Relaxed structures from a DFT study of interstitial H in amorphous In-Ga-Zn oxide (In:Ga:Zn = 1:1:2)

They can include metastable forms and reference structures, such as a clean host or a free molecule. Learned potentials proposed many of the starting structures, and made any amorphous part.

A periodic cell (Ga18HIn18O90Zn36, charge +1), relaxed in r2SCAN:
163
Lattice="12.6079 0 0 0 12.6079 0 0 0 12.6079" pbc="T T T"
O 9.857 0.096 0.105
Zn 7.807 3.619 0.133
O 1.683 6.203 0.088
O 3.31 11.994 0.062
O 10.964 9.641 0.175
O 5.117 9.827 0.154
Zn 5.356 11.956 0.205
O 11.604 6.844 0.279
O 8.156 9.297 0.313
O 1.505 10.01 0.425
In 9.76 7.842 0.617
O 2.523 3.233 0.83
O 7.241 11.949 0.777
Zn 11.686 0.392 0.928
O 7.687 5.503 0.909
In 2.552 1.058 1.016
Ga 6.167 6.48 0.967
Ga 12.47 9.837 1.237
Ga 8.477 0.624 1.333
Zn 3.018 6.767 1.308
Zn 3.438 10.213 1.285
Ga 10.765 3.836 1.427
Ga 0.293 6.307 1.443
O 12.535 4.481 1.466
Zn 6.721 10 1.459
O 8.054 2.366 1.578
O 4.535 1.469 1.746
O 4.599 5.754 1.714
O 11.329 2.11 1.788
In 4.564 3.606 1.805
O 12.113 11.431 2.069
O 6.252 7.875 2.185
O 3.322 8.445 2.353
O 12.499 8.477 2.476
O 9.554 8.024 2.625
In 1.037 3.206 2.697
O 9.891 4.816 2.651
O 4.594 11.192 2.664
O 1.433 1.158 2.804
Zn 8.005 4.915 2.769
O 1.607 6.342 2.8
O 9.386 0.159 2.868
Ga 4.847 0.346 3.206
O 6.218 3.853 3.235
Ga 4.749 7.709 3.301
Zn 7.324 2.211 3.433
Zn 1.609 8.285 3.415
O 7.309 10.246 3.352
O 3.015 3.609 3.529
In 10.552 1.71 3.731
In 7.751 8.258 3.749
O 6.552 0.522 3.834
Ga 10.957 8.287 3.778
Ga 12.173 11.275 3.895
Zn 8.152 11.869 3.994
O 12.054 3.365 4.133
Zn 10.874 4.991 4.248
Zn 2.587 5.376 4.184
O 7.534 6.174 4.282
Zn 5.565 10.59 4.304
O 8.881 2.743 4.432
O 11.664 6.743 4.447
Ga 1.746 0.458 4.535
O 1.342 11.255 4.524
O 3.635 0.662 4.591
O 4.3 6.35 4.591
O 11.799 0.287 4.656
O 5.494 8.669 4.698
O 11.229 9.895 4.664
In 5.929 4.925 5.004
Zn 3.525 2.519 5.202
O 9.214 8.237 5.276
O 1.729 8.368 5.301
O 1.565 1.906 5.821
O 1.385 5.017 5.763
O 8.918 11.726 5.799
In 0.447 6.893 5.968
In 12.548 3.259 6.118
O 10.195 4.792 6.091
In 8.808 6.365 6.055
Zn 9.793 9.937 6.106
Zn 1.859 10.164 6.109
O 5.554 11.441 6.076
O 4.558 3.872 6.174
Zn 10.682 12.576 6.242
In 4.581 7.692 6.376
O 10.76 1.91 6.523
In 8.816 3.05 6.478
H 4.652 10.163 6.636
O 7.265 4.834 6.698
Zn 7.267 12.451 6.701
Zn 3.026 4.86 6.948
O 3.868 9.591 6.891
O 7.229 1.75 6.955
Ga 4.194 12.287 6.984
O 2.321 11.965 7.161
O 4.103 1.473 7.272
O 6.466 7.747 7.362
Zn 5.634 2.64 7.506
O 3.145 6.712 7.513
O 11.828 6.997 7.6
O 11.125 11.341 7.707
In 2.119 1.547 7.934
O 9.269 9.431 7.966
O 12.157 3.75 8.089
Zn 7.272 9.336 8.058
O 1.281 9.607 8.077
Zn 10.615 5.088 8.165
O 9.065 6.479 8.179
O 7.552 11.299 8.328
O 2.425 3.699 8.357
O 9.348 3.408 8.526
In 7.019 6.02 8.494
In 10.943 1.897 8.632
Zn 10.289 7.932 8.609
Zn 0.512 7.982 8.704
In 0.386 11.457 8.723
O 0.314 0.959 8.813
Ga 9.45 11.247 8.768
O 4.587 11.608 8.76
In 3.218 10.019 8.911
Zn 0.878 4.595 9.183
O 9.57 0.429 9.255
O 5.169 5.787 9.345
O 5.694 2.974 9.486
Zn 7.785 3.166 9.567
In 3.262 6.552 9.64
Zn 6.303 11.527 9.737
Zn 3.765 3.251 9.755
O 1.165 6.449 9.771
O 11.647 8.383 9.997
O 2.694 1.663 10.148
O 6.484 9.435 10.124
O 2.239 11.409 10.141
O 11.019 5.324 10.179
O 3.71 8.508 10.257
Zn 3.745 0.076 10.351
O 7.464 5.029 10.382
O 9.464 10.457 10.54
Zn 0.73 1.619 10.756
O 11.273 2.069 10.752
O 12.395 11.164 10.758
Zn 8.124 8.929 10.948
O 5.577 0.159 11.044
O 3.481 4.81 10.99
Ga 5.593 5.077 11.032
Zn 12.164 6.754 11.042
Ga 11.175 9.856 10.965
Zn 9.512 1.065 11.072
O 0.686 3.761 11.09
Zn 9.186 5.588 11.063
Ga 11.398 3.826 11.179
O 9.259 7.453 11.24
Zn 6.034 1.998 11.261
O 7.982 2.251 11.273
Ga 5.232 8.691 11.313
Ga 1.442 11.402 11.806
O 5.591 6.906 11.868
Ga 2.048 4.472 12.142
O 0.808 0.517 12.428
O 5.682 3.694 12.355
O 10.02 4.137 12.379
Zn 9.062 10.954 12.582

A periodic cell (Ga18HIn18O90Zn36, charge +1), relaxed in HSE06:
163
Lattice="12.6079 0 0 0 12.6079 0 0 0 12.6079" pbc="T T T"
O 9.851 0.119 0.103
Zn 7.756 3.594 0.144
O 1.727 6.148 0.082
O 3.315 12.006 0.072
O 10.999 9.661 0.169
O 5.128 9.825 0.155
Zn 5.357 11.951 0.181
O 11.662 6.881 0.298
O 8.199 9.317 0.341
O 1.515 10.034 0.437
In 9.819 7.883 0.641
O 2.539 3.208 0.809
O 7.237 11.953 0.774
Zn 11.688 0.406 0.923
O 7.652 5.459 0.923
In 2.555 1.057 1.02
Ga 6.152 6.455 0.984
Ga 12.486 9.882 1.248
Ga 8.469 0.621 1.333
Zn 3.026 6.763 1.318
Zn 3.453 10.215 1.295
Ga 10.753 3.818 1.429
Ga 0.334 6.223 1.392
O 12.539 4.427 1.453
Zn 6.742 10.012 1.456
O 8.043 2.356 1.586
O 4.588 5.719 1.708
O 4.523 1.473 1.765
O 11.31 2.103 1.809
In 4.551 3.593 1.807
O 12.107 11.465 2.078
O 6.246 7.845 2.201
O 3.329 8.432 2.363
O 12.494 8.596 2.54
O 9.57 8.022 2.637
In 1.016 3.177 2.707
O 9.891 4.8 2.651
O 4.577 11.19 2.689
O 1.439 1.152 2.802
Zn 8.004 4.9 2.775
O 1.574 6.362 2.784
O 9.369 0.156 2.865
Ga 4.841 0.34 3.209
O 6.192 3.83 3.252
Ga 4.751 7.716 3.322
Zn 7.315 2.197 3.444
Zn 1.604 8.298 3.413
O 7.302 10.222 3.356
O 2.973 3.622 3.506
In 10.532 1.699 3.731
In 7.759 8.24 3.731
O 6.542 0.504 3.834
Ga 10.983 8.318 3.767
Ga 12.148 11.282 3.901
Zn 8.144 11.855 3.988
O 12.051 3.365 4.142
Zn 10.871 4.996 4.248
Zn 2.575 5.393 4.165
O 7.52 6.162 4.277
Zn 5.566 10.583 4.317
O 8.88 2.726 4.438
Ga 1.752 0.45 4.534
O 11.634 6.763 4.455
O 1.31 11.265 4.544
O 3.626 0.675 4.582
O 4.3 6.352 4.595
O 11.763 0.289 4.656
O 5.483 8.665 4.716
O 11.182 9.918 4.674
In 5.917 4.924 4.996
Zn 3.501 2.532 5.166
O 9.143 8.233 5.298
O 1.697 8.364 5.306
O 1.379 5.031 5.749
O 1.557 1.901 5.816
O 8.904 11.731 5.799
In 0.427 6.887 5.948
In 12.547 3.244 6.116
O 4.545 3.861 6.144
O 10.158 4.8 6.079
In 8.777 6.359 6.052
Zn 9.737 9.933 6.09
Zn 1.844 10.157 6.12
O 5.539 11.443 6.088
Zn 10.673 12.571 6.253
In 4.598 7.699 6.391
O 10.762 1.912 6.535
In 8.822 3.045 6.473
H 4.628 10.164 6.642
O 7.238 4.851 6.696
Zn 7.262 12.451 6.71
O 7.237 1.758 6.934
Zn 3.022 4.865 6.931
O 3.858 9.586 6.901
Ga 4.189 12.276 7.01
O 2.32 11.97 7.167
O 4.105 1.455 7.297
O 6.458 7.755 7.388
Zn 5.634 2.633 7.473
O 3.186 6.704 7.516
O 11.85 7.012 7.59
O 11.136 11.367 7.736
In 2.123 1.55 7.921
O 9.281 9.446 7.971
O 12.153 3.76 8.067
Zn 7.292 9.335 8.075
O 1.282 9.623 8.097
Zn 10.59 5.075 8.162
O 9.059 6.486 8.168
O 2.417 3.695 8.331
O 7.563 11.303 8.341
O 9.35 3.403 8.512
In 7.019 6.025 8.492
In 10.948 1.897 8.628
Zn 10.31 7.937 8.557
Zn 0.517 7.988 8.712
In 0.395 11.472 8.729
O 0.326 0.968 8.802
Ga 9.461 11.257 8.776
O 4.586 11.575 8.767
In 3.21 10.009 8.922
Zn 0.878 4.602 9.168
O 9.578 0.439 9.258
O 5.187 5.81 9.36
O 5.706 2.983 9.453
Zn 7.79 3.188 9.565
In 3.277 6.553 9.633
Zn 3.775 3.255 9.713
Zn 6.301 11.497 9.742
O 1.188 6.456 9.764
O 11.639 8.385 9.992
O 2.706 1.667 10.121
O 2.253 11.405 10.147
O 11.026 5.324 10.179
O 6.513 9.414 10.154
Zn 3.75 0.079 10.326
O 3.728 8.503 10.251
O 7.473 5.045 10.377
O 9.484 10.458 10.545
Zn 0.745 1.623 10.743
O 11.281 2.082 10.733
O 12.421 11.157 10.752
O 5.577 0.159 11.029
O 3.494 4.801 10.954
Ga 5.604 5.083 11.032
Zn 12.148 6.763 11.029
Zn 8.157 8.925 10.987
Ga 11.196 9.862 10.957
Zn 9.518 1.091 11.068
O 0.698 3.759 11.075
Zn 9.19 5.582 11.1
Zn 6.037 2 11.213
Ga 11.415 3.829 11.171
O 7.98 2.265 11.266
O 9.274 7.439 11.313
Ga 5.242 8.681 11.319
Ga 1.462 11.413 11.809
O 5.589 6.902 11.888
Ga 2.087 4.433 12.111
O 5.665 3.687 12.331
O 0.821 0.523 12.421
O 10.051 4.136 12.377
Zn 9.085 10.971 12.574

A periodic cell (Ga18HIn18O90Zn36, charge +1), relaxed in r2SCAN:
163
Lattice="12.6079 0 0 0 12.6079 0 0 0 12.6079" pbc="T T T"
Zn 9.108 10.959 0.005
O 9.874 0.113 0.079
Zn 7.823 3.649 0.107
O 1.711 6.166 0.072
O 5.121 9.81 0.136
O 3.285 11.96 0.131
O 10.964 9.658 0.189
O 11.645 6.889 0.294
O 8.178 9.325 0.343
O 1.48 9.982 0.409
Zn 5.323 12.121 0.391
In 9.774 7.842 0.652
O 2.545 3.207 0.828
O 7.252 11.986 0.816
Zn 11.697 0.409 0.933
O 7.694 5.505 0.924
In 2.541 1.045 1.029
Ga 6.166 6.466 0.972
Zn 3.455 10.189 1.25
Ga 8.508 0.656 1.303
Zn 3.019 6.775 1.294
Ga 12.468 9.858 1.258
Ga 10.751 3.826 1.434
O 12.536 4.448 1.429
Ga 0.321 6.256 1.406
Zn 6.686 10.018 1.433
O 8.094 2.398 1.554
O 4.596 1.426 1.705
O 4.593 5.755 1.722
O 11.335 2.115 1.809
In 4.573 3.598 1.8
O 12.12 11.457 2.083
O 6.242 7.867 2.178
O 3.319 8.443 2.346
O 12.489 8.557 2.545
O 4.704 11.197 2.614
In 1.036 3.206 2.694
O 9.905 4.809 2.676
O 9.563 8.005 2.658
O 9.447 0.19 2.823
O 1.41 1.157 2.797
Zn 8.018 4.958 2.782
O 1.587 6.34 2.785
Ga 4.896 0.339 3.212
O 6.201 3.869 3.25
Ga 4.737 7.671 3.296
O 7.321 10.228 3.33
Zn 7.368 2.283 3.379
Zn 1.608 8.28 3.417
O 3.015 3.617 3.505
In 7.733 8.239 3.737
In 10.588 1.73 3.763
Ga 10.973 8.318 3.794
O 6.609 0.588 3.877
Ga 12.177 11.283 3.911
Zn 8.385 11.684 3.859
O 12.081 3.391 4.153
Zn 2.586 5.385 4.181
Zn 10.902 5.017 4.266
O 7.522 6.175 4.28
Zn 5.574 10.563 4.336
Ga 1.754 0.443 4.518
O 3.63 0.675 4.499
O 8.896 2.716 4.454
O 11.653 6.78 4.497
O 1.342 11.242 4.548
O 4.275 6.36 4.618
O 11.814 0.295 4.679
O 5.477 8.663 4.669
O 11.148 9.95 4.662
In 5.893 4.949 5.035
Zn 3.535 2.497 5.156
O 1.76 8.327 5.303
O 9.141 8.286 5.312
Zn 7.049 0.279 5.843
O 1.617 1.885 5.808
O 1.407 5.017 5.773
O 8.879 11.814 5.754
In 0.46 6.886 6.003
O 5.689 11.531 5.995
In 0.015 3.24 6.133
O 10.172 4.837 6.091
In 8.79 6.398 6.059
Zn 9.703 10.004 6.093
Zn 1.872 10.137 6.138
O 4.555 3.793 6.182
Zn 10.653 0.003 6.254
In 4.447 7.941 6.384
O 10.785 1.946 6.517
In 8.844 3.116 6.487
O 7.25 4.904 6.699
O 7.261 1.808 6.935
Zn 3.075 4.877 6.947
O 3.728 9.82 6.893
Ga 4.239 11.898 7.078
O 4.196 1.182 7.279
O 2.234 11.956 7.286
O 6.336 7.838 7.408
Zn 5.573 2.502 7.517
O 3.134 6.739 7.507
O 11.766 6.999 7.593
O 11.129 11.356 7.701
In 2.225 1.458 7.911
O 9.178 9.529 7.972
H 7.379 12.205 8.039
O 12.163 3.796 8.069
Zn 7.201 9.39 8.059
O 1.189 9.565 8.11
Zn 10.637 5.152 8.153
O 9.02 6.547 8.192
O 2.466 3.654 8.32
O 9.364 3.447 8.532
In 6.961 6.091 8.473
In 10.976 1.944 8.626
Zn 10.24 8.008 8.569
O 7.542 11.406 8.564
Zn 0.462 7.944 8.726
In 0.426 11.491 8.688
O 0.341 1.01 8.803
Ga 9.54 11.279 8.816
In 3.148 9.921 8.933
O 4.627 11.447 8.899
O 9.594 0.468 9.234
Zn 0.924 4.539 9.175
O 5.14 5.745 9.332
O 5.709 2.926 9.467
Zn 7.775 3.199 9.54
In 3.24 6.521 9.628
Zn 3.784 3.223 9.748
O 1.141 6.413 9.765
O 11.585 8.37 9.998
Zn 6.23 11.388 10.027
O 2.729 1.634 10.155
O 11.008 5.323 10.181
O 6.515 9.393 10.154
O 2.246 11.367 10.172
O 3.697 8.449 10.296
Zn 3.748 0.025 10.36
O 7.447 5.051 10.354
O 9.483 10.46 10.553
Zn 0.75 1.607 10.732
O 12.387 11.181 10.733
O 11.277 2.082 10.752
O 3.485 4.777 10.978
Ga 5.59 5.074 11.026
Zn 9.176 5.587 11.014
Zn 12.134 6.747 11.037
Zn 8.156 8.92 10.991
Ga 11.2 9.858 10.977
Zn 9.522 1.099 11.054
O 0.698 3.745 11.08
O 5.538 0.174 11.16
Ga 11.407 3.832 11.186
Zn 6.047 2 11.254
O 7.99 2.277 11.254
O 9.256 7.433 11.303
Ga 5.221 8.653 11.328
Ga 1.421 11.393 11.811
O 5.601 6.879 11.867
Ga 2.067 4.434 12.132
O 0.806 0.519 12.419
O 5.694 3.702 12.355
O 10.028 4.15 12.384

A periodic cell (Ga18HIn18O90Zn36, charge +1), relaxed in HSE06:
163
Lattice="12.6079 0 0 0 12.6079 0 0 0 12.6079" pbc="T T T"
Zn 9.208 10.958 0.013
O 9.866 0.135 0.08
Zn 7.779 3.623 0.113
O 1.736 6.128 0.071
O 5.132 9.792 0.147
O 11.009 9.67 0.176
O 3.29 11.977 0.154
O 11.684 6.907 0.301
O 8.234 9.37 0.376
O 1.497 10.005 0.418
Zn 5.306 12.208 0.393
In 9.828 7.875 0.666
O 2.556 3.182 0.807
O 7.208 12.017 0.833
Zn 11.702 0.42 0.934
O 7.656 5.464 0.929
In 2.53 1.046 1.039
Ga 6.142 6.438 0.985
Ga 8.491 0.651 1.3
Zn 3.022 6.769 1.309
Ga 12.494 9.89 1.266
Zn 3.487 10.197 1.262
Ga 10.742 3.815 1.431
O 12.536 4.416 1.432
Ga 0.345 6.204 1.374
Zn 6.707 10.069 1.413
O 8.088 2.389 1.56
O 4.587 1.417 1.718
O 4.572 5.705 1.69
O 11.325 2.112 1.823
In 4.56 3.58 1.791
O 12.113 11.475 2.091
O 6.229 7.822 2.201
O 3.324 8.432 2.361
O 12.488 8.633 2.58
In 1.008 3.184 2.707
O 9.899 4.791 2.67
O 9.575 8.002 2.657
O 4.678 11.196 2.659
O 9.427 0.18 2.813
O 1.41 1.154 2.801
Zn 8.014 4.951 2.777
O 1.561 6.357 2.775
Ga 4.89 0.332 3.228
O 6.17 3.844 3.258
Ga 4.736 7.686 3.326
O 7.312 10.206 3.326
Zn 7.359 2.273 3.385
Zn 1.605 8.289 3.417
O 2.97 3.625 3.479
In 7.739 8.223 3.708
In 10.566 1.714 3.753
Ga 10.985 8.335 3.783
O 6.602 0.575 3.884
Ga 12.155 11.284 3.919
Zn 8.357 11.685 3.853
O 12.07 3.382 4.164
Zn 2.577 5.398 4.162
Zn 10.884 5.009 4.264
O 7.512 6.162 4.27
Zn 5.575 10.547 4.351
Ga 1.76 0.437 4.522
O 3.622 0.698 4.499
O 8.896 2.697 4.456
O 11.62 6.784 4.487
O 4.276 6.351 4.606
O 1.312 11.256 4.571
O 11.77 0.291 4.674
O 5.473 8.653 4.701
O 11.11 9.96 4.66
In 5.882 4.948 5.02
Zn 3.5 2.526 5.121
O 1.699 8.327 5.307
O 9.078 8.275 5.318
O 8.86 11.81 5.75
O 1.602 1.879 5.806
O 1.398 5.025 5.759
Zn 7.04 0.271 5.855
In 0.427 6.87 5.972
O 5.663 11.539 5.998
In 0.007 3.226 6.13
O 10.133 4.843 6.08
In 8.755 6.391 6.054
Zn 9.647 9.993 6.072
O 4.542 3.792 6.152
Zn 1.864 10.121 6.154
Zn 10.639 12.601 6.261
In 4.485 7.95 6.425
O 10.785 1.941 6.529
In 8.853 3.104 6.479
O 7.219 4.923 6.693
O 7.264 1.82 6.917
Zn 3.069 4.885 6.932
O 3.716 9.802 6.91
Ga 4.232 11.897 7.095
O 4.195 1.173 7.314
O 2.24 11.959 7.296
O 6.347 7.843 7.446
Zn 5.569 2.504 7.485
O 3.185 6.734 7.509
O 11.783 7.004 7.579
O 11.149 11.378 7.723
In 2.227 1.463 7.902
O 9.195 9.542 7.973
O 12.16 3.801 8.05
Zn 10.616 5.141 8.148
Zn 7.226 9.384 8.101
O 1.196 9.578 8.138
H 7.407 12.213 8.08
O 9.014 6.549 8.176
O 2.46 3.653 8.296
O 9.367 3.439 8.514
In 6.964 6.087 8.474
Zn 10.256 8.005 8.526
In 10.983 1.941 8.621
O 7.562 11.412 8.594
Zn 0.467 7.943 8.721
In 0.442 11.504 8.689
O 0.351 1.016 8.794
Ga 9.565 11.283 8.825
In 3.148 9.919 8.945
O 4.634 11.423 8.9
O 9.607 0.471 9.235
Zn 0.925 4.542 9.16
O 5.157 5.762 9.348
O 5.715 2.944 9.434
Zn 7.783 3.219 9.535
In 3.258 6.525 9.622
Zn 3.788 3.235 9.716
O 1.167 6.416 9.753
O 11.584 8.355 9.991
Zn 6.23 11.375 10.038
O 2.736 1.644 10.13
O 11.011 5.324 10.181
O 6.539 9.385 10.188
O 2.27 11.37 10.181
Zn 3.758 0.039 10.319
O 3.717 8.445 10.287
O 7.458 5.062 10.351
O 9.524 10.456 10.555
Zn 0.763 1.612 10.721
O 11.284 2.092 10.733
O 12.423 11.168 10.723
Zn 9.528 1.119 11.047
O 3.49 4.776 10.951
Ga 5.602 5.081 11.027
Zn 12.141 6.743 11.027
Zn 8.183 8.939 11.037
Ga 11.239 9.849 10.959
O 5.533 0.184 11.143
O 0.703 3.747 11.071
Zn 9.182 5.588 11.05
Zn 6.05 2.008 11.197
O 7.99 2.285 11.242
Ga 11.417 3.834 11.174
Ga 5.228 8.644 11.339
O 9.25 7.427 11.366
Ga 1.447 11.402 11.813
O 5.603 6.872 11.881
Ga 2.094 4.41 12.11
O 5.678 3.689 12.328
O 0.814 0.52 12.414
O 10.052 4.146 12.38

A periodic cell (Ga18HIn18O90Zn36, charge -1), relaxed in r2SCAN:
163
Lattice="12.6079 0 0 0 12.6079 0 0 0 12.6079" pbc="T T T"
O 9.857 0.152 0.141
Zn 7.949 3.735 0.088
O 1.668 6.176 0.064
O 5.139 9.853 0.122
Zn 9.107 10.977 0.061
O 3.332 11.988 0.055
O 10.933 9.648 0.201
Zn 5.392 11.994 0.208
O 11.604 6.89 0.339
O 8.157 9.336 0.383
O 1.457 10.036 0.416
In 9.7 7.778 0.654
O 2.528 3.212 0.805
O 7.265 11.987 0.817
Ga 6.183 6.49 0.946
Zn 11.688 0.424 0.964
In 2.586 1.068 0.981
O 7.74 5.578 0.993
Zn 3.454 10.24 1.234
Zn 3.01 6.782 1.266
Ga 12.437 9.858 1.262
Ga 8.471 0.685 1.383
Ga 0.297 6.26 1.423
Ga 10.747 3.831 1.527
O 12.53 4.455 1.467
Zn 6.692 10.055 1.516
O 8.071 2.445 1.57
O 4.583 5.736 1.551
O 4.585 1.479 1.685
In 4.592 3.626 1.798
O 11.397 2.12 1.893
O 12.099 11.463 2.087
O 6.247 7.903 2.166
O 3.282 8.492 2.246
O 12.496 8.592 2.573
O 4.702 11.172 2.628
In 0.973 3.121 2.68
O 1.587 6.383 2.746
O 9.605 8.008 2.665
O 1.449 1.095 2.766
O 9.903 4.831 2.763
O 9.409 0.193 2.894
Zn 8.004 5.018 2.867
Ga 4.924 0.336 3.142
Ga 4.71 7.791 3.223
O 6.172 3.976 3.324
Zn 7.306 2.364 3.425
Zn 1.609 8.292 3.403
O 7.325 10.266 3.424
O 2.981 3.552 3.456
O 6.62 0.616 3.724
In 7.785 8.285 3.742
In 10.545 1.735 3.82
Ga 10.979 8.299 3.884
Ga 12.209 11.298 3.909
Zn 8.136 11.936 4.027
Zn 2.531 5.319 4.072
O 12.051 3.412 4.173
Zn 10.914 5.104 4.348
O 7.499 6.276 4.348
O 4.15 6.374 4.325
Zn 5.575 10.6 4.435
Ga 1.818 0.428 4.496
O 3.681 0.667 4.481
O 8.861 2.739 4.488
O 11.831 6.803 4.525
O 1.383 11.235 4.54
O 11.854 0.317 4.672
O 5.33 8.71 4.676
O 11.285 9.945 4.723
Zn 3.569 2.497 5.116
In 5.808 5.138 5.111
O 9.324 8.296 5.249
O 1.952 8.309 5.287
O 1.445 4.951 5.715
O 1.648 1.857 5.794
O 8.96 11.813 5.814
O 5.735 11.631 6.042
In 0.056 3.21 6.116
O 10.077 4.976 6.102
In 0.632 6.865 6.079
Zn 9.832 10.025 6.096
O 4.517 3.805 6.165
In 8.669 6.569 6.214
In 4.08 7.823 6.195
Zn 1.926 10.179 6.15
Zn 10.725 0.037 6.258
O 10.794 1.988 6.502
In 8.811 3.194 6.5
H 5.112 6.357 6.64
O 7.262 4.848 6.729
Zn 7.333 12.559 6.766
O 3.768 9.736 6.927
Zn 3.053 4.863 6.97
O 7.321 1.838 7.149
Ga 4.271 11.986 7.08
O 6.996 7.798 7.219
O 4.199 1.251 7.316
O 2.297 11.963 7.256
Zn 5.587 2.569 7.49
O 2.683 6.736 7.549
O 11.863 6.992 7.604
O 11.174 11.474 7.737
In 2.23 1.477 7.923
O 12.191 3.8 8.039
Zn 7.385 9.427 8.02
O 9.416 9.531 7.962
Zn 10.709 5.152 8.068
O 1.193 9.592 8.1
O 2.434 3.657 8.356
In 6.867 6.104 8.415
O 9.135 6.464 8.399
O 7.611 11.339 8.376
O 9.412 3.47 8.546
In 10.964 1.952 8.627
Zn 10.352 7.989 8.556
In 0.432 11.505 8.717
O 0.357 1.032 8.805
Zn 0.518 7.954 8.771
Ga 9.515 11.315 8.803
In 3.177 9.941 8.922
O 4.612 11.497 8.89
Zn 0.884 4.555 9.216
O 9.583 0.495 9.272
O 5.061 5.864 9.322
O 5.667 3.009 9.482
Zn 7.767 3.157 9.468
In 3.155 6.552 9.66
Zn 3.756 3.22 9.777
Zn 6.346 11.51 9.791
O 1.088 6.411 9.87
O 11.633 8.378 10.046
O 6.501 9.429 10.122
O 2.723 1.628 10.196
O 7.398 5.064 10.247
O 11.048 5.312 10.2
O 2.228 11.378 10.158
O 3.674 8.476 10.317
Zn 3.767 0.027 10.386
Zn 9.16 5.814 10.441
O 9.466 10.508 10.574
Zn 0.736 1.642 10.747
O 12.359 11.192 10.748
O 11.277 2.091 10.754
O 3.47 4.798 10.982
Ga 5.578 5.096 10.987
Zn 8.127 8.997 11.006
Ga 11.163 9.863 10.99
O 5.622 0.206 11.059
Zn 9.519 1.115 11.095
O 0.666 3.747 11.106
Zn 12.124 6.75 11.103
O 8.011 2.332 11.23
Ga 11.349 3.838 11.246
Zn 6.075 2.055 11.274
O 9.218 7.487 11.288
Ga 5.243 8.692 11.301
O 5.656 6.921 11.831
Ga 1.386 11.411 11.795
Ga 2.046 4.449 12.135
O 5.742 3.751 12.338
O 0.806 0.532 12.428
O 10.036 4.077 12.488
